Relaxed point defects in SiZn3Al6P4Se8 (I-42m)

Each is one defect in a periodic cell, named by the atoms that it adds and removes. Nearby atoms may have rearranged, and its site needn't be the most stable one. Unless it was free, the lattice is the bulk crystal's, which may come from another functional.

One P vacancy (Al24P15Se32Si4Zn12, charge -2, atomic moments summing to 0.4 μB), loosely relaxed in r2SCAN:
87
Lattice="0 10.8798 0 10.8798 5.4399 0 2.7199 -2.7199 -16.6162" pbc="T T T"
Si 8.166 2.75 -16.582
Zn 5.387 5.51 -16.572
Si 13.59 8.125 -16.607
Si 8.108 8.169 -16.566
Zn 10.824 10.835 -16.613
Si 13.488 2.902 -16.466
Zn 5.312 0.007 -16.329
P 12.195 12.24 -15.359
P 6.904 1.429 -15.268
P 4.035 4.028 -15.321
P 9.476 4.091 -15.312
P 12.47 6.665 -15.33
P 6.744 6.945 -15.25
P 9.514 9.401 -15.281
Al 3.341 -0.666 -14.669
Al 10.917 2.745 -13.973
Al 2.703 5.461 -13.992
Al 8.119 5.491 -13.963
Al 11.023 8.012 -14.014
Al 5.305 8.468 -13.979
Al 5.433 2.701 -13.915
Al 8.235 10.877 -13.92
Se 12.456 4.193 -12.846
Se 4.231 1.17 -12.608
Se 4.218 6.697 -12.568
Se 6.699 4.216 -12.493
Se 9.694 6.621 -12.521
Se 12.153 9.571 -12.543
Se 9.686 12.173 -12.477
Se 6.813 9.643 -12.43
Zn 2.809 2.62 -11.319
Zn 2.736 8.159 -11.287
Zn 8.166 2.733 -11.21
Zn 8.251 8.122 -11.215
Se 4.125 4.115 -9.772
Se 6.77 6.746 -9.752
Se 12.207 6.745 -9.766
Se 4.141 9.572 -9.77
Se 12.19 12.204 -9.782
Se 6.756 1.306 -9.748
Se 9.594 4.142 -9.75
Se 9.608 9.569 -9.723
Al 2.723 -0.011 -8.33
Al 5.438 2.723 -8.324
Al 2.717 5.441 -8.349
Al 8.17 5.441 -8.305
Al 5.444 8.166 -8.329
Al 10.917 8.15 -8.301
Al 8.165 10.877 -8.307
Al 10.895 13.599 -8.317
Se 4.015 1.416 -6.874
Se 1.428 4.05 -6.858
Se 6.852 4.024 -6.863
Se 4.005 6.868 -6.893
Se 9.475 6.858 -6.855
Se 1.426 9.458 -6.861
Se 6.845 9.47 -6.856
Se 9.462 12.31 -6.866
Zn 5.394 5.44 -5.454
Zn 10.871 5.421 -5.406
Zn 5.411 10.885 -5.409
Zn 10.878 10.913 -5.404
Se 1.437 1.47 -4.084
Se 3.937 3.991 -4.092
Se 9.39 3.951 -4.11
Se 1.451 6.937 -4.057
Se 6.829 6.925 -4.133
Se 9.394 9.441 -4.103
Se 3.927 9.459 -4.051
Se 6.828 12.37 -4.044
Al 8.092 5.436 -2.701
Al 5.338 2.73 -2.574
Al 2.698 5.446 -2.611
Al 5.399 8.174 -2.626
Al 10.831 8.155 -2.624
Al 2.657 10.906 -2.561
Al 8.13 10.896 -2.631
Al 10.867 13.656 -2.582
P 9.448 6.747 -1.362
P 1.324 4.092 -1.272
P 6.723 4.127 -1.291
P 6.71 9.59 -1.274
P 9.553 12.191 -1.287
P 4.089 6.786 -1.248
P 1.226 9.661 -1.194
P 4.011 12.246 -1.157
Zn 8.171 8.208 -0.01

One Zn vacancy (Al24P16Se32Si4Zn11, charge -2), loosely relaxed in r2SCAN:
87
Lattice="0 10.8798 0 10.8798 5.4399 0 2.7199 -2.7199 -16.6162" pbc="T T T"
Si 8.146 2.727 -16.611
Zn 5.439 5.442 -16.61
Zn 10.882 5.439 -16.611
Si 2.725 8.16 -16.604
Si 8.171 8.151 -16.614
P 4.045 -1.392 -15.33
P 6.835 1.397 -15.32
P 4.031 4.036 -15.329
P 9.475 4.033 -15.326
P 6.845 6.847 -15.325
P 12.292 6.84 -15.329
P 9.484 9.476 -15.32
P 12.28 12.273 -15.335
Al 2.665 -0.055 -13.93
Al 5.43 2.724 -13.945
Al 10.935 2.768 -13.939
Al 8.161 5.44 -13.949
Al 2.775 5.492 -13.933
Al 5.386 8.107 -13.935
Al 10.898 8.157 -13.945
Al 8.164 10.881 -13.943
Se 4.177 1.245 -12.529
Se 6.707 4.178 -12.495
Se 12.149 4.161 -12.518
Se 4.172 6.709 -12.517
Se 9.621 6.701 -12.499
Se 6.673 9.629 -12.534
Se 12.151 9.634 -12.524
Se 9.65 12.135 -12.528
Zn 2.726 2.719 -11.17
Zn 8.191 2.71 -11.165
Zn 8.136 8.175 -11.175
Se 4.085 9.525 -9.76
Se 9.583 9.585 -9.752
Se 12.238 12.238 -9.759
Se 6.736 1.29 -9.75
Se 4.127 4.145 -9.739
Se 9.597 4.131 -9.742
Se 12.195 6.736 -9.738
Se 6.734 6.755 -9.74
Al 2.777 -0.06 -8.333
Al 5.428 2.721 -8.314
Al 8.159 5.436 -8.329
Al 2.663 5.498 -8.332
Al 5.378 8.215 -8.332
Al 10.897 8.161 -8.313
Al 8.162 10.881 -8.298
Al 10.939 13.541 -8.331
Se 4.014 1.43 -6.852
Se 6.871 4.01 -6.862
Se 9.452 6.865 -6.869
Se 6.871 9.449 -6.853
Se 1.434 4.007 -6.849
Se 4.02 6.856 -6.839
Se 1.416 9.462 -6.844
Se 9.445 12.315 -6.845
Zn 5.433 5.437 -5.476
Zn 10.881 5.439 -5.475
Zn 5.449 10.89 -5.481
Zn 10.866 10.868 -5.486
Se 1.463 1.467 -4.106
Se 3.975 3.968 -4.11
Se 9.409 3.98 -4.111
Se 1.46 6.9 -4.123
Se 6.906 6.899 -4.111
Se 3.977 9.42 -4.116
Se 9.408 9.406 -4.11
Se 6.91 12.353 -4.107
Al 5.44 2.72 -2.661
Al 2.715 5.439 -2.674
Al 8.156 5.439 -2.661
Al 5.439 8.159 -2.673
Al 10.876 8.156 -2.663
Al 2.719 10.877 -2.665
Al 8.161 10.879 -2.668
Al 10.883 13.602 -2.675
P 1.317 4.122 -1.309
P 6.749 4.127 -1.296
P 4.114 6.761 -1.31
P 9.563 6.751 -1.3
P 1.317 9.56 -1.303
P 6.764 9.555 -1.309
P 4.13 12.19 -1.302
P 9.562 12.204 -1.313
Zn 2.719 2.717 -0.007
Si 10.877 10.882 -0.006
Zn 8.159 13.604 -0.002

One Zn vacancy (Al24P16Se32Si4Zn11, charge -1, atomic moments summing to 0.6 μB), relaxed in r2SCAN:
87
Lattice="0 10.8798 0 10.8798 5.4399 0 2.7199 -2.7199 -16.6162" pbc="T T T"
Zn 5.433 -0.004 -16.611
Zn 5.442 5.443 -16.611
Zn 10.878 5.443 -16.611
Si 2.721 8.16 -16.61
Zn 10.884 10.889 -16.61
P 4.039 -1.402 -15.328
P 6.836 1.402 -15.324
P 4.028 4.039 -15.334
P 9.473 4.031 -15.328
P 6.849 6.848 -15.326
P 12.291 6.843 -15.332
P 9.485 9.476 -15.323
P 12.283 12.281 -15.327
Al 5.424 2.721 -13.957
Al 8.161 5.438 -13.955
Al 10.898 8.16 -13.952
Al 8.161 10.878 -13.955
Al 2.666 -0.052 -13.941
Al 10.93 2.77 -13.942
Al 2.774 5.491 -13.939
Al 5.391 8.108 -13.942
Se 4.176 1.24 -12.523
Se 6.706 4.164 -12.5
Se 12.14 4.176 -12.531
Se 4.178 6.705 -12.529
Se 9.61 6.717 -12.499
Se 6.673 9.631 -12.528
Se 12.153 9.636 -12.517
Se 9.647 12.128 -12.526
Zn 2.732 2.719 -11.194
Zn 8.161 2.679 -11.2
Zn 8.148 8.196 -11.195
Se 6.697 1.25 -9.764
Se 12.186 6.728 -9.753
Se 9.62 9.623 -9.763
Se 9.574 4.113 -9.75
Se 4.141 4.153 -9.749
Se 6.743 6.761 -9.746
Se 3.858 9.29 -9.749
Se 12.465 12.463 -9.749
Al 2.705 -0.04 -8.309
Al 5.431 2.715 -8.326
Al 8.161 5.438 -8.328
Al 2.737 5.479 -8.304
Al 5.409 8.149 -8.299
Al 10.894 8.163 -8.327
Al 8.16 10.879 -8.321
Al 10.913 13.607 -8.305
Se 4.009 1.409 -6.885
Se 1.427 4.034 -6.883
Se 6.871 4.001 -6.88
Se 9.456 6.873 -6.882
Se 6.854 9.461 -6.878
Se 9.467 12.299 -6.88
Se 4.046 6.838 -6.811
Se 1.399 9.476 -6.817
Zn 5.435 10.89 -5.455
Zn 5.462 5.405 -5.433
Zn 10.868 5.467 -5.437
Zn 10.877 10.875 -5.45
Se 1.468 1.476 -4.105
Se 3.976 3.96 -4.108
Se 9.41 3.981 -4.11
Se 1.463 6.904 -4.115
Se 6.913 6.901 -4.109
Se 3.977 9.42 -4.112
Se 9.412 9.41 -4.12
Se 6.908 12.347 -4.118
Al 5.443 2.714 -2.654
Al 2.716 5.436 -2.664
Al 8.159 5.44 -2.651
Al 5.44 8.156 -2.663
Al 10.875 8.16 -2.656
Al 2.721 10.882 -2.655
Al 8.163 10.88 -2.665
Al 10.879 13.604 -2.662
P 1.317 4.121 -1.305
P 6.753 4.122 -1.297
P 4.116 6.756 -1.307
P 9.561 6.758 -1.298
P 1.319 9.563 -1.302
P 6.763 9.561 -1.309
P 4.127 12.196 -1.295
P 9.559 12.202 -1.307
Si 5.433 5.444 0.001
Si 5.448 10.874 0.001
Si 10.878 10.882 -0.006

One Al vacancy (Al23P16Se32Si4Zn12, charge -3), loosely relaxed in r2SCAN:
87
Lattice="0 10.8798 0 10.8798 5.4399 0 2.7199 -2.7199 -16.6162" pbc="T T T"
Si 8.161 2.723 -16.581
Zn 5.438 5.436 -16.612
Si 13.542 8.133 -16.558
Si 2.777 8.186 -16.557
Si 8.158 8.161 -16.609
Zn 5.346 -0.06 -16.533
Zn 10.974 5.5 -16.539
P 6.812 1.41 -15.318
P 4.043 4.04 -15.323
P 9.513 4.031 -15.315
P 6.84 6.845 -15.321
P 9.479 9.476 -15.323
P 12.276 12.278 -15.322
P 3.89 -1.339 -15.228
P 12.428 6.777 -15.232
Al 2.721 5.44 -13.968
Al 8.198 5.452 -13.971
Al 10.985 8.129 -14.043
Al 5.336 8.192 -14.041
Al 8.121 10.865 -13.971
Al 5.395 2.702 -13.88
Al 10.932 2.74 -13.878
Se 4.275 1.275 -12.463
Se 6.734 4.232 -12.519
Se 12.05 4.164 -12.457
Se 4.2 6.668 -12.515
Se 9.671 6.711 -12.541
Se 6.652 9.606 -12.537
Se 12.122 9.651 -12.517
Se 9.596 12.081 -12.527
Zn 2.813 2.709 -11.325
Zn 2.627 8.164 -11.318
Zn 8.168 8.164 -11.281
Zn 8.173 2.718 -11.246
Se 6.757 1.308 -9.755
Se 9.57 4.135 -9.752
Se 6.759 6.759 -9.76
Se 12.208 6.776 -9.781
Se 4.113 9.537 -9.78
Se 9.566 9.567 -9.761
Se 4.127 4.156 -9.73
Se 12.192 12.161 -9.724
Al 2.72 -0.003 -8.365
Al 5.434 2.724 -8.333
Al 2.721 5.437 -8.288
Al 8.155 5.434 -8.32
Al 5.427 8.165 -8.332
Al 10.895 8.154 -8.338
Al 8.163 10.885 -8.32
Al 10.887 13.596 -8.328
Se 4.017 1.408 -6.886
Se 6.852 4.02 -6.862
Se 9.46 6.866 -6.878
Se 1.416 9.479 -6.88
Se 6.854 9.462 -6.872
Se 9.464 12.299 -6.861
Se 1.413 4.005 -6.849
Se 4.028 6.869 -6.845
Zn 5.436 5.44 -5.428
Zn 10.876 5.457 -5.444
Zn 5.43 10.882 -5.447
Zn 10.871 10.868 -5.434
Se 1.468 1.471 -4.106
Se 3.968 3.973 -4.101
Se 9.41 3.984 -4.12
Se 1.467 6.899 -4.118
Se 6.91 6.905 -4.102
Se 3.982 9.418 -4.093
Se 9.403 9.408 -4.105
Se 6.89 12.344 -4.097
Al 10.879 13.602 -2.66
Al 5.424 2.718 -2.632
Al 2.702 5.431 -2.633
Al 8.174 5.448 -2.633
Al 5.455 8.163 -2.633
Al 10.879 8.161 -2.627
Al 2.711 10.878 -2.636
Al 8.16 10.883 -2.637
P 1.307 4.129 -1.282
P 6.749 4.128 -1.295
P 9.575 6.748 -1.286
P 4.13 6.752 -1.298
P 1.316 9.548 -1.308
P 6.773 9.556 -1.276
P 4.104 12.204 -1.277
P 9.564 12.209 -1.312
Zn 8.163 13.605 0.001

One Al vacancy (Al23P16Se32Si4Zn12, charge -2, atomic moments summing to 0.5 μB), relaxed in r2SCAN:
87
Lattice="0 10.8798 0 10.8798 5.4399 0 2.7199 -2.7199 -16.6162" pbc="T T T"
Si 8.161 2.72 -16.585
Si 13.584 8.147 -16.58
Si 2.733 8.173 -16.58
Si 8.159 8.161 -16.587
Zn 5.353 -0.022 -16.543
Zn 10.967 5.47 -16.546
P 3.886 -1.343 -15.259
P 6.828 1.406 -15.306
P 9.495 4.037 -15.308
P 4.057 4.056 -15.329
P 12.439 6.778 -15.261
P 6.817 6.866 -15.299
P 9.504 9.452 -15.299
P 12.263 12.261 -15.329
Al 2.721 5.439 -13.965
Al 8.172 5.453 -13.958
Al 10.999 8.109 -13.988
Al 5.326 8.209 -13.982
Al 8.148 10.864 -13.958
Al 5.403 2.71 -13.896
Al 10.92 2.729 -13.901
Se 4.119 1.271 -12.608
Se 12.216 4.17 -12.621
Se 6.714 4.217 -12.506
Se 4.19 6.668 -12.499
Se 9.668 6.682 -12.521
Se 6.663 9.63 -12.515
Se 12.129 9.653 -12.502
Se 9.618 12.096 -12.512
Zn 2.815 2.721 -11.269
Zn 2.625 8.161 -11.264
Zn 8.174 2.718 -11.23
Zn 8.171 8.158 -11.242
Se 6.74 1.31 -9.77
Se 9.589 4.133 -9.766
Se 6.75 6.749 -9.762
Se 12.209 6.767 -9.78
Se 4.114 9.549 -9.78
Se 9.574 9.575 -9.764
Se 4.142 4.159 -9.734
Se 12.176 12.16 -9.73
Al 2.72 -0.003 -8.348
Al 5.439 2.724 -8.321
Al 2.719 5.438 -8.293
Al 8.166 5.437 -8.328
Al 5.429 8.167 -8.331
Al 10.893 8.153 -8.336
Al 8.151 10.88 -8.328
Al 10.882 13.596 -8.315
Se 4.017 1.414 -6.875
Se 1.412 4.01 -6.854
Se 6.864 4.023 -6.866
Se 4.023 6.871 -6.853
Se 9.461 6.865 -6.877
Se 1.417 9.473 -6.87
Se 6.853 9.462 -6.869
Se 9.449 12.296 -6.866
Zn 5.435 5.442 -5.442
Zn 10.874 5.453 -5.441
Zn 5.43 10.88 -5.444
Zn 10.868 10.875 -5.44
Se 1.471 1.469 -4.103
Se 3.972 3.973 -4.105
Se 9.409 3.973 -4.118
Se 1.466 6.908 -4.119
Se 6.904 6.906 -4.105
Se 3.984 9.416 -4.082
Se 9.402 9.411 -4.104
Se 6.886 12.342 -4.084
Al 2.716 5.443 -2.651
Al 10.879 13.601 -2.659
Al 5.419 2.72 -2.628
Al 8.158 5.436 -2.65
Al 5.458 8.161 -2.629
Al 10.877 8.16 -2.64
Al 2.715 10.881 -2.633
Al 8.157 10.878 -2.635
P 1.318 4.134 -1.303
P 6.751 4.121 -1.287
P 9.559 6.744 -1.303
P 4.13 6.755 -1.291
P 1.312 9.557 -1.299
P 6.773 9.555 -1.255
P 4.102 12.205 -1.255
P 9.567 12.2 -1.305
Zn 2.726 8.172 0.001
Zn 8.157 13.584 0

One Si vacancy (Al24P16Se32Si3Zn12, charge -4), relaxed in r2SCAN:
87
Lattice="0 10.8798 0 10.8798 5.4399 0 2.7199 -2.7199 -16.6162" pbc="T T T"
Zn 5.382 -0.048 -16.535
Zn 10.933 10.922 -16.533
P 3.991 -1.454 -15.37
P 12.329 12.325 -15.367
P 6.86 1.409 -15.341
P 9.517 4.031 -15.315
P 4.016 4.055 -15.319
P 6.806 6.846 -15.314
P 12.303 6.823 -15.316
P 9.46 9.464 -15.337
Al 2.83 -0.067 -14.021
Al 10.953 2.616 -14.013
Al 5.422 2.72 -14.001
Al 8.162 5.439 -14.018
Al 2.612 5.502 -14.015
Al 10.899 8.155 -13.993
Al 5.367 8.259 -14.014
Al 8.158 10.877 -13.966
Se 4.207 1.279 -12.485
Se 6.68 4.203 -12.537
Se 12.133 4.197 -12.532
Se 4.186 6.688 -12.527
Se 9.634 6.677 -12.53
Se 6.729 9.617 -12.476
Se 12.127 9.587 -12.479
Se 9.584 12.143 -12.478
Zn 2.726 8.17 -11.288
Zn 2.733 2.711 -11.218
Zn 8.124 2.73 -11.23
Zn 8.187 8.153 -11.221
Se 9.557 4.139 -9.75
Se 4.132 9.57 -9.752
Se 12.184 12.2 -9.768
Se 6.733 1.308 -9.741
Se 4.133 4.14 -9.737
Se 6.752 6.74 -9.749
Se 12.194 6.732 -9.733
Se 9.596 9.566 -9.743
Al 2.725 -0.014 -8.298
Al 5.431 2.72 -8.3
Al 8.157 5.44 -8.296
Al 2.703 5.451 -8.322
Al 10.887 8.146 -8.297
Al 5.441 8.161 -8.319
Al 8.17 10.881 -8.323
Al 10.883 13.607 -8.321
Se 4.029 1.408 -6.859
Se 1.423 4.022 -6.876
Se 6.842 4.027 -6.861
Se 9.477 6.837 -6.858
Se 4.017 6.857 -6.886
Se 1.401 9.468 -6.866
Se 6.872 9.462 -6.888
Se 9.464 12.304 -6.887
Zn 5.41 5.446 -5.39
Zn 5.476 10.877 -5.395
Zn 10.872 10.878 -5.4
Zn 10.878 5.43 -5.324
Se 1.464 1.472 -4.088
Se 3.965 3.96 -4.091
Se 9.411 3.96 -4.084
Se 1.481 6.869 -4.14
Se 6.87 6.904 -4.137
Se 4.016 9.417 -4.139
Se 9.391 9.448 -4.14
Se 6.915 12.359 -4.089
Al 5.438 2.719 -2.605
Al 2.7 5.433 -2.623
Al 8.231 5.538 -2.604
Al 10.767 8.097 -2.605
Al 5.44 8.159 -2.646
Al 2.648 10.777 -2.606
Al 8.177 10.885 -2.62
Al 10.992 13.66 -2.601
P 1.297 4.098 -1.303
P 6.796 4.123 -1.306
P 4.139 6.74 -1.279
P 9.606 6.712 -1.254
P 1.278 9.601 -1.252
P 6.743 9.574 -1.276
P 4.084 12.191 -1.308
P 9.584 12.218 -1.3
Zn 8.221 8.118 -0.08
Zn 2.669 8.197 -0.079
Si 0 5.438 -0.002
Si 5.489 5.436 -0.001
Si 5.392 10.88 -0.001

One Si vacancy (Al24P16Se32Si3Zn12, charge -3, atomic moments summing to 0.5 μB), relaxed in r2SCAN:
87
Lattice="0 10.8798 0 10.8798 5.4399 0 2.7199 -2.7199 -16.6162" pbc="T T T"
Si 8.196 2.723 -16.611
Si 8.122 8.155 -16.614
Zn 5.373 -0.043 -16.542
Zn 10.938 10.921 -16.545
P 3.961 -1.431 -15.348
P 6.854 1.406 -15.335
P 4.017 4.048 -15.312
P 9.524 4.032 -15.318
P 6.799 6.85 -15.313
P 12.304 6.824 -15.314
P 9.466 9.467 -15.333
P 12.362 12.294 -15.348
Al 2.817 -0.036 -13.979
Al 10.978 2.642 -14.011
Al 5.431 2.721 -13.985
Al 8.162 5.438 -14.011
Al 2.633 5.468 -13.971
Al 5.351 8.245 -14.004
Al 10.896 8.154 -13.986
Al 8.162 10.879 -13.963
Se 4.217 1.283 -12.471
Se 6.697 4.196 -12.529
Se 12.136 4.197 -12.513
Se 4.194 6.681 -12.51
Se 9.629 6.679 -12.53
Se 6.722 9.617 -12.489
Se 12.116 9.583 -12.465
Se 9.615 12.141 -12.498
Zn 2.732 8.164 -11.253
Zn 2.734 2.713 -11.198
Zn 8.159 2.724 -11.222
Zn 8.181 8.156 -11.217
Se 9.57 4.146 -9.75
Se 6.748 6.741 -9.75
Se 12.188 12.192 -9.76
Se 6.739 1.31 -9.749
Se 4.138 4.142 -9.736
Se 12.193 6.733 -9.735
Se 4.138 9.572 -9.747
Se 9.588 9.572 -9.743
Al 2.725 -0.012 -8.298
Al 5.438 2.719 -8.302
Al 2.712 5.448 -8.312
Al 8.156 5.442 -8.302
Al 10.882 8.148 -8.303
Al 5.445 8.161 -8.312
Al 8.16 10.881 -8.32
Al 10.883 13.605 -8.322
Se 4.031 1.41 -6.86
Se 1.417 4.022 -6.874
Se 6.85 4.025 -6.862
Se 9.471 6.842 -6.86
Se 4.023 6.859 -6.874
Se 1.409 9.46 -6.866
Se 6.868 9.462 -6.874
Se 9.46 12.305 -6.886
Zn 5.422 5.439 -5.397
Zn 10.878 5.425 -5.361
Zn 5.446 10.862 -5.396
Zn 10.872 10.887 -5.423
Se 9.39 9.448 -4.152
Se 1.474 1.48 -4.123
Se 3.971 3.966 -4.086
Se 9.392 3.952 -4.121
Se 1.483 6.877 -4.145
Se 6.877 6.904 -4.118
Se 3.984 9.412 -4.111
Se 6.898 12.347 -4.091
Al 10.813 8.139 -2.658
Al 10.929 13.616 -2.656
Al 5.439 2.719 -2.606
Al 2.707 5.443 -2.629
Al 8.235 5.504 -2.622
Al 5.436 8.159 -2.642
Al 2.637 10.827 -2.617
Al 8.166 10.876 -2.633
P 1.307 4.109 -1.305
P 6.791 4.131 -1.298
P 9.64 6.737 -1.314
P 4.121 6.76 -1.272
P 1.238 9.572 -1.313
P 6.753 9.559 -1.276
P 4.085 12.192 -1.295
P 9.566 12.205 -1.302
Zn 8.237 8.108 -0.064
Zn 2.64 8.215 -0.052
Si -0.001 5.437 -0.002

One interstitial Se atom (Al24P16Se33Si4Zn12, charge -2), loosely relaxed in r2SCAN:
89
Lattice="0 10.8798 0 10.8798 5.4399 0 2.7199 -2.7199 -16.6162" pbc="T T T"
Si 8.158 2.731 -16.609
Zn 10.876 10.891 -16.605
P 4.07 4.034 -15.353
P 12.283 6.809 -15.364
P 9.372 9.471 -15.431
P 12.292 12.392 -15.429
P 4.036 -1.367 -15.339
P 6.841 1.411 -15.318
P 9.475 4.054 -15.317
P 6.804 6.841 -15.328
Al 2.746 5.531 -14.133
Al 10.796 8.136 -14.141
Al 2.707 0.01 -13.956
Al 5.403 8.16 -13.955
Al 8.164 10.877 -13.95
Al 5.452 2.746 -13.945
Al 10.881 2.716 -13.949
Al 8.16 5.465 -13.947
Se 11.748 10.014 -13.257
Se 4.196 1.257 -12.546
Se 6.67 4.236 -12.507
Se 12.125 4.208 -12.52
Se 4.119 6.711 -12.521
Se 9.643 6.735 -12.534
Se 6.677 9.615 -12.523
Se 9.52 12.232 -12.474
Zn 8.113 8.146 -11.15
Zn 8.079 2.748 -11.061
Zn 2.727 8.245 -11.101
Zn 3.109 2.332 -10.617
Se 12.316 9.393 -10.429
Se 9.521 4.171 -9.685
Se 6.739 6.69 -9.724
Se 4.266 9.531 -9.662
Se 9.342 9.573 -9.657
Se 12.136 12.435 -9.663
Se 6.73 1.266 -9.626
Se 4.574 4.042 -9.593
Se 12.329 6.249 -9.58
Al 2.589 5.161 -8.622
Al 11.162 8.229 -8.604
Al 8.179 5.494 -8.222
Al 5.452 8.047 -8.229
Al 8.078 10.825 -8.174
Al 10.852 13.707 -8.189
Al 2.847 -0.222 -8.067
Al 5.613 2.674 -8.057
Se 3.928 6.723 -6.98
Se 9.583 6.961 -6.979
Se 1.453 3.982 -6.826
Se 9.43 12.298 -6.81
Se 4.07 1.377 -6.704
Se 7.015 4.047 -6.662
Se 6.816 9.386 -6.728
Se 1.428 9.352 -6.612
Zn 5.382 5.476 -5.518
Zn 10.829 5.512 -5.507
Zn 10.904 10.866 -5.502
Zn 5.454 10.838 -5.322
Se 1.436 1.504 -4.14
Se 3.962 3.993 -4.111
Se 9.419 4 -4.092
Se 1.45 6.893 -4.081
Se 6.878 6.918 -4.132
Se 3.934 9.382 -4.077
Se 9.391 9.458 -4.126
Se 6.911 12.369 -4.06
Al 5.414 2.75 -2.66
Al 2.718 5.445 -2.658
Al 8.131 5.456 -2.69
Al 5.438 8.154 -2.666
Al 10.868 8.215 -2.712
Al 2.656 10.897 -2.707
Al 10.872 13.615 -2.657
Al 8.156 10.89 -2.64
P 9.536 6.825 -1.382
P 4.048 12.214 -1.359
P 1.308 4.134 -1.306
P 6.748 4.141 -1.301
P 4.125 6.762 -1.3
P 1.298 9.595 -1.305
P 6.719 9.577 -1.305
P 9.56 12.209 -1.285
Si 10.859 5.548 -0.073
Si 5.333 10.893 -0.063
Zn 2.717 2.748 -0.005
Zn 2.716 8.175 -0.028
Zn 8.132 8.158 -0.033
Si 10.876 10.887 -0.002

One interstitial Se atom (Al24P16Se33Si4Zn12, charge -1, atomic moments summing to 0.6 μB), relaxed in r2SCAN:
89
Lattice="0 10.8798 0 10.8798 5.4399 0 2.7199 -2.7199 -16.6162" pbc="T T T"
Si 8.154 2.733 -16.613
P 9.389 9.493 -15.393
P 12.265 12.363 -15.392
P 4.022 -1.384 -15.341
P 6.831 1.416 -15.327
P 4.038 4.048 -15.327
P 9.467 4.062 -15.321
P 12.277 6.845 -15.337
P 6.812 6.853 -15.325
Al 2.728 5.536 -14.07
Al 10.782 8.143 -14.083
Al 2.695 -0.001 -13.967
Al 5.456 2.759 -13.957
Al 5.4 8.16 -13.954
Al 10.858 2.736 -13.943
Al 8.151 5.464 -13.95
Al 8.139 10.897 -13.939
Se 11.724 10.023 -13.044
Se 4.245 1.208 -12.583
Se 12.117 4.216 -12.513
Se 6.645 4.259 -12.506
Se 4.122 6.714 -12.496
Se 9.64 6.716 -12.514
Se 6.674 9.608 -12.516
Se 9.482 12.272 -12.472
Zn 8.109 8.139 -11.165
Zn 8.051 2.794 -11.058
Zn 2.721 8.252 -11.11
Zn 3.21 2.258 -10.68
Se 12.419 9.341 -10.559
Se 9.534 4.181 -9.69
Se 6.74 6.694 -9.728
Se 4.242 9.544 -9.665
Se 9.388 9.589 -9.716
Se 12.12 12.403 -9.702
Se 6.732 1.274 -9.632
Se 4.547 4.024 -9.584
Se 12.345 6.307 -9.598
Al 2.64 5.256 -8.618
Al 11.089 8.203 -8.619
Al 8.177 5.492 -8.225
Al 5.457 8.067 -8.244
Al 8.1 10.823 -8.201
Al 10.845 13.689 -8.202
Al 2.839 -0.204 -8.061
Al 5.615 2.663 -8.037
Se 3.94 6.737 -6.983
Se 9.581 6.961 -6.981
Se 1.453 3.986 -6.936
Se 6.838 9.386 -6.754
Se 9.439 12.28 -6.818
Se 4.069 1.374 -6.693
Se 7.009 4.054 -6.664
Se 1.421 9.35 -6.638
Zn 5.381 5.474 -5.493
Zn 10.836 5.506 -5.497
Zn 10.909 10.828 -5.517
Zn 5.471 10.827 -5.325
Se 1.438 1.502 -4.13
Se 3.953 3.989 -4.111
Se 9.417 4.004 -4.099
Se 1.444 6.878 -4.105
Se 6.876 6.923 -4.125
Se 3.936 9.383 -4.08
Se 9.395 9.435 -4.127
Se 6.92 12.367 -4.073
Al 5.417 2.742 -2.669
Al 2.708 5.445 -2.66
Al 8.134 5.459 -2.687
Al 5.431 8.156 -2.657
Al 10.865 8.201 -2.693
Al 2.666 10.894 -2.697
Al 8.161 10.887 -2.652
Al 10.874 13.609 -2.674
P 9.533 6.811 -1.35
P 1.305 4.134 -1.295
P 6.741 4.142 -1.308
P 4.113 6.761 -1.294
P 1.299 9.58 -1.304
P 6.731 9.576 -1.303
P 4.066 12.212 -1.346
P 9.555 12.216 -1.293
Si 10.852 5.506 -0.059
Zn 2.712 2.737 -0.005
Zn 2.712 8.174 -0.01
Zn 8.14 8.174 -0.012
Si 5.365 10.897 -0.049
Si 10.871 10.897 -0.006
Zn 8.142 13.617 -0.006
